Relaxed surfaces of Sc2Si2O7 (P43212)

Miller indices refer to the conventional cell with roughly a = 6.4 Å, c = 11.6 Å. A slab's termination, or an adsorbate's site, needn't be the most stable one. Unless it was free, the lattice is the bulk crystal's, which may come from another functional.

A (101) slab (56 O, 16 Sc and 16 Si atoms), relaxed in r2SCAN:
88
Lattice="6.3649 0 0 0 13.2518 0 0 0 26.5149" pbc="T T F"
O 4.049 12.772 7.487
O 1.243 12.071 7.746
O 2.658 5.665 8.345
Si 2.696 12.477 8.35
O 2.049 8.673 8.503
Sc 5.767 12.345 8.472
O 3.526 2.65 8.719
O 5.8 9.05 8.663
Sc 3.833 9.275 8.85
Sc 5.372 2.813 9.061
O 1.022 3.059 9.071
O 5.265 4.844 9.123
O 2.248 0.496 9.306
O 3.361 11.267 9.312
Si 2.275 2.104 9.542
Sc 1.09 5.218 9.499
Si 3.803 5.521 9.458
Si 0.768 8.611 9.46
O 5.679 0.825 9.636
O 4.235 7.003 10.045
O 0.751 7.137 10.231
O 5.858 11.594 10.341
O 2.888 4.8 10.626
O 3.904 9.282 10.832
O 0.975 9.545 10.835
Si 5.471 0.952 11.245
O 2.299 2.173 11.193
O 5.295 2.636 11.253
Si 0.583 11.012 11.394
Sc 3.906 11.208 11.402
Si 4.094 7.808 11.452
O 0.456 4.905 11.609
O 1.947 11.839 11.716
O 4.194 0.104 11.804
O 0.218 0.524 12.316
Si 5.781 3.849 12.337
Sc 2.394 3.874 12.41
Sc 0.877 7.003 12.371
O 2.942 7.169 12.368
Sc 2.271 0.543 12.528
O 5.344 7.836 12.494
O 5.985 11.004 12.733
O 4.401 4.495 12.87
O 3.637 10.127 13.195
O 0.455 3.128 13.32
O 1.219 8.76 13.645
O 2.803 2.25 13.781
O 2.162 5.419 14.021
Sc 5.454 12.712 13.987
O 6.124 6.086 14.147
Sc 4.06 6.252 14.144
Sc 5.576 9.381 14.105
Si 2.598 9.406 14.178
O 3.4 12.731 14.199
O 1.012 13.151 14.711
O 5.129 1.415 14.799
O 3.639 8.35 14.906
Sc 0.724 2.046 15.113
Si 3.766 2.243 15.121
Si 0.912 5.447 15.063
O 2.112 10.619 15.262
O 5.481 11.081 15.322
Si 2.288 12.303 15.27
O 4.158 3.71 15.68
O 0.722 3.973 15.683
O 6.071 8.454 15.888
O 2.675 1.66 16.174
O 3.933 6.118 16.284
O 1.052 6.252 16.47
O 2.497 12.43 16.879
Sc 4.273 8.037 17.016
Si 5.457 11.151 16.973
Si 3.951 4.644 17.055
Si 0.62 7.734 17.057
O 0.179 1.987 17.203
O 5.431 12.758 17.209
O 2.083 8.411 17.392
O 4.205 10.196 17.444
Sc 2.19 10.442 17.454
Sc 0.651 3.98 17.665
O 0.344 10.605 17.796
O 2.617 4.205 17.852
Sc 2.584 0.91 18.043
O 5.231 4.582 18.012
Si 5.879 0.778 18.165
O 5.84 7.59 18.17
O 4.425 1.184 18.769
O 0.866 0.483 19.028

A (001) slab (56 O, 16 Sc and 16 Si atoms), relaxed in r2SCAN with the first 38 atoms held:
88
Lattice="9.0014 0 0 0 9.0014 0 0 0 26.5231" pbc="T T F"
O 2.723 1.261 11.189
O 7.224 5.762 11.189
Si 4.275 1.128 11.74
Sc 6.675 3.472 11.702
Si 8.775 5.629 11.74
Sc 2.174 7.973 11.702
O 8.842 4.012 11.767
O 4.342 8.513 11.767
O 0.489 0.159 11.851
Si 7.873 0.226 11.878
Sc 1.028 2.327 11.916
Si 3.372 4.727 11.878
O 4.989 4.66 11.851
Sc 5.529 6.827 11.916
O 7.74 1.777 12.428
O 3.24 6.278 12.428
O 2.446 3.705 12.732
O 6.947 8.206 12.732
O 4.501 1.667 13.262
O 0 6.168 13.262
O 6.556 3.705 13.791
O 2.055 8.206 13.791
O 1.261 1.777 14.095
O 5.762 6.278 14.095
Si 1.128 0.226 14.646
Sc 7.973 2.327 14.608
Si 5.629 4.727 14.646
Sc 3.472 6.827 14.608
O 8.513 0.159 14.672
O 4.012 4.66 14.672
Si 4.727 1.128 14.783
Sc 2.327 3.472 14.821
O 0.159 4.012 14.756
Si 0.226 5.629 14.783
Sc 6.827 7.973 14.821
O 4.66 8.513 14.756
O 6.278 1.261 15.334
O 1.777 5.762 15.334
O 4.846 7.096 7.593
O 7.01 1.007 8.002
O 2.433 5.419 8.036
O 7.826 7.32 8.343
O 3.154 2.718 8.372
Sc 6.231 6.034 8.541
O 0.582 0.018 8.563
O 5.007 4.328 8.563
Si 3.349 4.304 8.746
Si 7.943 8.919 8.736
O 4.3 0.456 8.785
Sc 5.523 2.12 8.795
O 8.831 4.901 8.771
Sc 0.995 6.636 8.767
Si 4.236 7.831 8.889
Sc 2.263 1.074 9.085
O 2.678 7.795 9.485
Si 8.694 3.585 9.591
O 7.184 3.156 9.726
O 0.778 2.461 9.846
O 5.194 7.009 9.951
O 7.46 0.043 10.321
O 2.918 4.479 10.343
O 5.27 2.026 10.858
O 0.828 6.482 10.854
O 3.673 1.981 15.669
O 8.233 6.527 15.665
O 6.042 4.544 16.202
O 1.583 8.98 16.18
O 8.308 2.509 16.572
O 3.723 6.962 16.677
O 6.318 7.656 16.797
Si 4.808 8.086 16.932
O 1.823 3.294 17.038
Sc 2.238 5.575 17.438
Si 0.265 3.33 17.634
O 0.201 4.956 17.738
Sc 7.979 6.621 17.728
O 4.671 0.4 17.752
Sc 3.506 2.135 17.756
Si 5.559 4.418 17.788
Si 1.151 8.805 17.777
Sc 7.271 1.533 17.982
O 3.918 4.519 17.96
O 8.495 8.829 17.96
O 5.676 2.819 18.18
O 1.346 7.219 18.151
O 2.067 0.919 18.487
O 6.492 5.508 18.521
O 8.656 2.596 18.93

A (201) slab (112 O, 32 Sc and 32 Si atoms), relaxed in r2SCAN:
176
Lattice="6.3649 0 0 0 24.1019 0 0 0 28.6844" pbc="T T F"
O 1.995 7.951 7.544
O 5.684 13.448 7.626
O 5.701 7.674 7.709
Sc 3.784 7.338 7.986
O 3.102 5.222 8.219
Si 0.715 7.872 8.509
O 0.452 17.291 8.529
O 5.511 10.875 8.756
O 4.243 22.673 8.85
Si 5.324 13.898 9.034
O 5.502 4.134 9.236
O 4.791 15.467 9.194
O 3.738 1.973 9.287
O 1.412 22.067 9.293
O 1.235 2.42 9.464
Sc 1.267 4.64 9.48
Si 4.08 4.893 9.471
Si 5.55 16.872 9.474
Sc 5.598 2.099 9.609
O 0.935 6.616 9.621
O 3.717 8.722 9.598
O 4.22 17.857 9.629
O 0.741 9.072 9.662
Si 2.88 22.601 9.745
Si 0.372 10.673 9.767
Sc 3.9 10.838 9.849
O 1.805 11.496 9.831
Sc 1.986 17.157 9.76
O 4.523 6.416 9.897
Sc 5.926 22.421 9.948
O 4.098 13.061 9.981
Si 2.474 1.609 10.2
O 0.143 13.777 10.25
O 2.471 24.09 10.337
O 5.884 0.332 10.631
O 3.016 4.36 10.576
Sc 2.1 13.428 10.669
Si 4.004 7.696 10.798
O 0.151 16.722 10.827
O 2.09 18.836 10.877
Sc 4.042 19.498 10.876
O 3.525 21.603 10.941
O 5.996 19.615 10.995
O 5.925 11.022 11.195
O 2.583 15.712 11.273
O 0.614 4.777 11.543
Sc 0.794 7.107 11.723
O 2.428 2.06 11.79
O 5.482 2.48 11.765
O 2.845 7.149 11.764
O 3.552 10.13 11.822
O 5.211 7.951 11.855
Sc 5.293 13.051 11.911
Si 0.871 19.176 11.914
O 5.994 22.244 11.97
Si 5.638 0.831 12.168
O 3.232 12.992 12.389
Si 5.919 3.944 12.517
O 4.994 15.069 12.45
Sc 2.515 4.019 12.62
O 1.088 8.976 12.563
Sc 0.608 15.859 12.614
Si 3.632 15.935 12.567
O 0.879 13.559 12.65
O 4.526 4.713 12.796
O 4.197 17.487 12.773
O 4.34 0.148 12.87
Sc 5.523 9.834 12.905
O 3.968 19.954 12.858
O 1.228 20.421 12.924
Si 2.451 9.764 12.952
O 0.856 17.942 13.002
Sc 4.018 21.996 12.979
Si 0.745 21.952 13.107
O 2.114 22.822 13.161
O 0.375 0.694 13.321
Sc 2.445 0.786 13.475
Si 2.05 12.75 13.478
Sc 4.132 6.771 13.626
O 1.834 11.138 13.578
O 0.573 3.525 13.685
O 6.24 6.544 13.683
O 5.332 11.736 13.669
O 2.594 15.633 13.769
O 2.301 5.836 13.903
Si 4.174 18.722 13.883
O 3.391 8.888 13.976
O 2.996 2.736 14.25
O 6.178 22.21 14.434
O 0.208 16.057 14.708
Si 0.991 6.224 14.802
O 5.484 19.11 14.782
O 5.776 9.313 14.915
O 2.149 13.21 15.015
O 3.057 18.402 15.001
O 3.756 21.42 14.999
O 5.017 13.807 15.106
Sc 0.95 18.175 15.058
Sc 5.628 0.058 15.21
Si 5.232 12.196 15.206
O 3.558 0.15 15.363
O 5.297 2.124 15.524
Si 3.927 2.993 15.577
Sc 0.835 2.95 15.705
O 4.039 7.004 15.682
Si 5.634 15.181 15.732
O 1.158 0.696 15.814
O 4.411 4.525 15.761
O 0.786 4.992 15.827
Sc 2.341 15.111 15.779
O 1.015 7.458 15.911
O 1.343 20.233 15.889
O 4.062 11.387 16.034
Si 0.449 9.011 16.118
Sc 3.791 9.086 16.07
O 4.271 15.97 16.122
Sc 5.697 20.927 16.065
O 1.812 9.877 16.234
Si 2.737 21.002 16.168
O 0.049 11.954 16.295
Si 2.455 0.013 16.517
O 2.812 2.701 16.714
Si 4.053 5.77 16.77
Sc 2.11 11.895 16.774
O 2.028 16.995 16.83
O 0.37 14.815 16.863
O 6.027 17.797 16.92
O 2.299 22.465 16.919
O 5.61 22.886 16.895
Sc 3.977 17.839 16.961
O 3.797 20.169 17.141
O 5.766 9.234 17.411
O 2.743 13.923 17.49
O 0.342 3.342 17.744
O 2.813 5.331 17.689
Sc 0.86 5.448 17.809
O 5.272 6.11 17.808
O 3.333 8.224 17.858
Si 0.822 17.25 17.887
Sc 5.283 11.518 18.015
O 2.701 0.512 18.053
O 6.199 20.586 18.109
O 5.653 0.856 18.348
O 3.325 11.169 18.434
Si 5.657 23.337 18.484
Sc 2.743 2.525 18.736
O 0.915 11.885 18.703
Sc 0.718 14.108 18.836
O 1.341 18.53 18.787
Si 6.063 2.345 18.94
Sc 5.169 7.788 18.925
O 4.988 13.45 18.853
Si 3.554 14.273 18.917
O 3.924 15.874 19.022
O 1.038 7.089 19.055
O 0.535 16.224 19.086
O 4.118 18.33 19.063
Sc 2.416 22.847 19.075
Si 2.368 8.074 19.211
Si 0.898 20.053 19.214
Sc 4.45 20.306 19.204
O 4.417 22.526 19.221
O 4.595 2.879 19.391
O 2.319 20.812 19.448
O 0.556 22.973 19.398
O 1.608 9.479 19.49
Si 2.142 11.048 19.65
O 1.061 2.273 19.835
O 2.329 14.07 19.928
O 3.634 7.655 20.156
Si 3.898 17.073 20.175
O 6.285 19.724 20.466
Sc 0.602 17.607 20.699
O 2.519 17.272 20.975
O 2.502 11.498 21.058
O 5.178 16.995 21.14

A (102) slab (84 O, 24 Sc and 24 Si atoms), relaxed in r2SCAN with the first 46 atoms held:
132
Lattice="6.3649 0 0 0 17.238 0 0 0 27.6121" pbc="T T F"
O 3.547 4.463 11.579
O 0.365 14.74 11.742
O 4.073 1.918 12.056
Sc 5.447 8.952 12.108
Si 5.727 13.489 12.138
Sc 2.372 13.485 12.193
Si 4.14 0.325 12.354
O 1.179 2.266 12.455
O 2.004 6.576 12.455
O 3.416 8.793 12.455
O 5.907 4.317 12.607
O 5.474 6.941 12.838
O 4.349 14.016 12.815
O 1.034 9.113 12.944
O 0.458 12.592 12.921
O 2.818 11.554 12.973
O 2.949 16.735 13.073
Si 2.225 8.001 13.214
Sc 0.918 16.375 13.2
Si 0.638 3.456 13.43
Sc 3.993 3.511 13.431
O 5.331 17.193 13.436
O 5.198 10.42 13.596
O 2.015 4.082 14.016
Sc 0.81 10.991 14.181
Si 3.821 11.046 14.182
O 2.149 14.547 14.176
Si 5.407 6.501 14.398
Sc 4.1 15.365 14.412
O 6.132 15.005 14.539
O 6 2.947 14.639
O 3.64 1.91 14.691
O 4.216 5.389 14.668
O 1.167 0.486 14.797
O 2.292 7.56 14.774
O 2.724 10.185 15.005
O 0.233 5.709 15.157
O 5.186 7.926 15.157
O 4.361 12.235 15.157
Si 0.958 14.177 15.258
Sc 5.555 1.016 15.419
Si 2.544 1.013 15.474
Sc 2.265 5.55 15.504
O 0.891 12.584 15.556
O 3.547 17 15.87
O 0.365 10.039 16.033
O 0.651 2.609 7.714
O 4.109 6.59 7.707
O 5.861 8.755 8.046
O 0.9 6.433 8.129
O 3.392 13.542 8.103
Sc 2.371 1.124 8.172
O 4.394 1.767 8.298
O 0.434 0.216 8.436
O 1.978 11.249 8.438
Sc 5.281 13.401 8.445
Si 5.994 1.61 8.495
O 5.466 11.502 8.532
Sc 0.871 4.591 8.575
O 2.887 4.213 8.655
O 0.918 13.885 8.662
O 2.838 16.564 8.728
Si 3.911 5.453 8.753
Si 0.584 7.873 8.837
Sc 4.159 8.297 8.85
Si 2.164 12.801 8.821
O 2.006 8.575 9.23
O 5.226 4.632 9.352
O 5.184 15.252 9.35
Sc 0.861 15.661 9.789
Si 3.801 15.888 9.874
O 2.249 1.915 10.019
O 6.082 2.134 10.127
O 3.506 6.403 10.146
Si 5.382 11.113 10.062
Sc 4.05 2.881 10.231
O 5.982 7.56 10.226
O 4.192 10.003 10.277
Sc 2.132 10.432 10.26
O 2.304 12.503 10.461
O 1.157 5.078 10.565
O 2.711 15.027 10.685
O 5.239 12.648 10.763
O 4.381 17.061 10.842
O 0.194 10.355 10.85
Si 1.006 1.567 11.027
Si 2.494 5.664 11.239
Sc 5.651 5.753 11.222
O 0.893 17.234 11.251
Sc 2.469 8.749 16.39
Si 5.676 8.837 16.373
O 4.075 14.505 16.361
Si 4.189 12.935 16.585
O 2.057 1.854 16.849
O 3.377 4.146 16.762
O 1.198 14.678 16.77
O 5.893 16.712 16.927
O 4.339 9.423 17.047
O 5.486 1.999 17.151
O 1.009 4.499 17.335
Sc 5.315 4.07 17.352
O 2.799 6.942 17.386
Sc 0.868 11.62 17.381
O 0.323 8.099 17.466
O 2.9 12.367 17.485
Si 2.2 3.389 17.55
O 5.431 12.587 17.593
Si 0.618 15.852 17.738
Sc 4.044 16.078 17.823
O 2.044 9.87 18.26
O 2.002 16.488 18.262
O 5.189 5.927 18.382
Si 5.347 1.701 18.791
Sc 0.976 6.205 18.762
Si 3.766 6.629 18.775
Si 0.728 9.049 18.859
O 6.02 15.175 18.884
O 4.101 0.617 18.95
Sc 4.054 9.911 19.037
O 6.069 10.289 18.957
O 2.283 2.999 19.08
Si 2.811 12.891 19.117
Sc 2.099 1.101 19.167
O 5.161 3.252 19.174
O 3.617 14.285 19.177
O 1.212 12.735 19.314
Sc 5.553 13.378 19.44
O 0.209 0.959 19.509
O 4.082 8.069 19.483
O 2.679 5.747 19.566
O 0.926 7.911 19.905
O 3.834 11.893 19.898
